Relaxed structures: Fm-3m SrF2(111) on P-3m1 CaMg2N2(0001)

3 cells of SrF2(111) on 4 of CaMg2N2(0001), with [11-2] along [11-20]; the film is strained by −0.4% and −0.4% in the plane and +0.4% along its normal. The learned potential PET-MAD placed the film on the substrate, for up to three pairs of terminations. DFT then relaxed up to 6 Å on each side of the interface, with the rest of the substrate held and the rest of the film rigid, and the same atoms of each slab alone.

The interface (12 Ca, 36 F, 24 Mg, 24 N and 18 Sr atoms), relaxed in r2SCAN+rVV10:
114
Lattice="7.0463 0 0 -3.5231 6.1023 0 0 0 50.4" pbc="T T F"
Mg 1.762 1.019 6.694
Mg 5.285 1.019 6.694
Mg 0 4.07 6.694
Mg 3.523 4.07 6.694
N 0.001 2.035 7.285
N 3.524 2.035 7.285
N -1.761 5.086 7.285
N 1.762 5.086 7.285
Ca 0.007 0.004 8.887
Ca 3.53 0.004 8.887
Ca -1.755 3.055 8.887
Ca 1.768 3.055 8.887
N 1.763 1.017 10.513
N 5.286 1.017 10.513
N 0.001 4.068 10.513
N 3.524 4.068 10.513
Mg 0.001 2.034 11.058
Mg 3.524 2.034 11.058
Mg -1.761 5.085 11.058
Mg 1.762 5.085 11.058
Mg 1.762 1.017 12.747
Mg 5.285 1.017 12.747
Mg 0 4.068 12.747
Mg 3.523 4.068 12.747
N 0 2.034 13.305
N 3.523 2.034 13.305
N -1.762 5.085 13.305
N 1.762 5.085 13.305
Ca 0 0 14.922
Ca 3.523 0 14.922
Ca -1.762 3.051 14.922
Ca 1.762 3.051 14.922
N 1.762 1.017 16.538
N 5.285 1.017 16.538
N 0 4.068 16.538
N 3.523 4.068 16.538
Mg 0 2.034 17.097
Mg 3.523 2.034 17.097
Mg -1.762 5.085 17.097
Mg 1.762 5.085 17.097
Mg 1.762 1.017 18.762
Mg 5.291 1.019 18.806
Mg -0.005 4.072 18.805
Mg 3.522 4.062 18.805
N 0.012 2.031 19.349
N 3.515 2.025 19.349
N -1.765 5.097 19.349
N 1.762 5.085 19.368
Ca 3.501 0.052 20.95
Ca 1.728 3.005 20.949
Ca -3.466 6.095 20.95
Ca -1.761 3.051 21.017
N 5.205 1.03 22.526
N 0.029 3.992 22.525
N 3.575 4.13 22.526
N 1.762 1.016 22.668
Mg 1.762 5.085 22.932
Mg -0.053 1.931 23.221
Mg 3.461 2.132 23.221
Mg -1.644 5.089 23.223
F -0.482 1.192 25.32
F 3.037 2.871 25.321
F -0.797 5.085 25.316
Sr 1.763 5.083 26.139
Sr 1.762 1.016 26.155
Sr 5.285 3.049 26.226
F 4.153 0.95 27.022
F 0.621 3.119 27.022
F 4.035 5.079 27.023
F 1.762 1.015 28.66
F 5.285 3.049 28.677
F 1.763 5.083 28.663
Sr 4.11 1.005 29.51
Sr 0.597 3.053 29.51
Sr 4.104 5.089 29.51
F -0.586 1.015 30.346
F 2.937 3.049 30.346
F -0.586 5.083 30.346
F 4.112 1.017 32.01
F 0.589 3.051 32.01
F -2.934 5.085 32.01
Sr -0.585 1.016 32.852
Sr 2.938 3.05 32.852
Sr -0.585 5.084 32.852
F 1.762 1.015 33.694
F -1.761 3.049 33.694
F 1.762 5.083 33.694
F -0.585 1.017 35.357
F 2.938 3.051 35.357
F -0.585 5.085 35.357
Sr 1.764 1.016 36.199
Sr -1.76 3.05 36.199
Sr 1.764 5.084 36.199
F 4.111 1.015 37.041
F 0.588 3.049 37.041
F -2.935 5.083 37.041
F 1.764 1.017 38.704
F -1.76 3.051 38.704
F 1.764 5.085 38.704
Sr 4.111 1.017 39.548
Sr 0.587 3.051 39.548
Sr -2.936 5.085 39.548
F -0.586 1.016 40.395
F 2.938 3.05 40.395
F -0.586 5.084 40.395
F 4.115 1.014 42.03
F 0.592 3.048 42.03
F -2.931 5.082 42.03
Sr -0.584 1.013 42.876
Sr 2.939 3.047 42.876
Sr -0.584 5.081 42.876
F 1.766 1.013 43.702
F -1.758 3.047 43.702
F 1.766 5.081 43.702

The strained slab of Fm-3m SrF2(111) alone (36 F and 18 Sr atoms), relaxed in r2SCAN+rVV10:
54
Lattice="7.0463 0 0 -3.5231 6.1023 0 0 0 32" pbc="T T F"
F -0.579 1.016 6.822
F 2.944 3.051 6.822
F -0.579 5.085 6.822
Sr 1.768 1.015 7.648
Sr -1.755 3.05 7.648
Sr 1.768 5.084 7.648
F 4.117 1.014 8.496
F 0.594 3.048 8.496
F -2.929 5.082 8.496
F 1.768 1.015 10.129
F -1.755 3.049 10.129
F 1.768 5.083 10.129
Sr 4.115 1.014 10.978
Sr 0.592 3.049 10.978
Sr -2.931 5.083 10.978
F -0.583 1.014 11.823
F 2.94 3.048 11.823
F -0.583 5.082 11.823
F 4.116 1.016 13.486
F 0.593 3.05 13.486
F -2.93 5.085 13.486
Sr -0.582 1.016 14.328
Sr 2.942 3.05 14.328
Sr -0.582 5.084 14.328
F 1.766 1.014 15.17
F -1.757 3.048 15.17
F 1.766 5.082 15.17
F -0.582 1.016 16.833
F 2.942 3.05 16.833
F -0.582 5.085 16.833
Sr 1.767 1.016 17.675
Sr -1.756 3.05 17.675
Sr 1.767 5.084 17.675
F 4.115 1.014 18.517
F 0.592 3.048 18.517
F -2.931 5.082 18.517
F 1.767 1.016 20.18
F -1.756 3.05 20.18
F 1.767 5.085 20.18
Sr 4.114 1.016 21.024
Sr 0.591 3.05 21.024
Sr -2.932 5.084 21.024
F -0.582 1.015 21.871
F 2.941 3.049 21.871
F -0.582 5.083 21.871
F 4.119 1.014 23.506
F 0.596 3.048 23.506
F -2.927 5.082 23.506
Sr -0.58 1.013 24.352
Sr 2.943 3.047 24.352
Sr -0.58 5.081 24.352
F 1.769 1.013 25.178
F -1.754 3.047 25.178
F 1.769 5.081 25.178
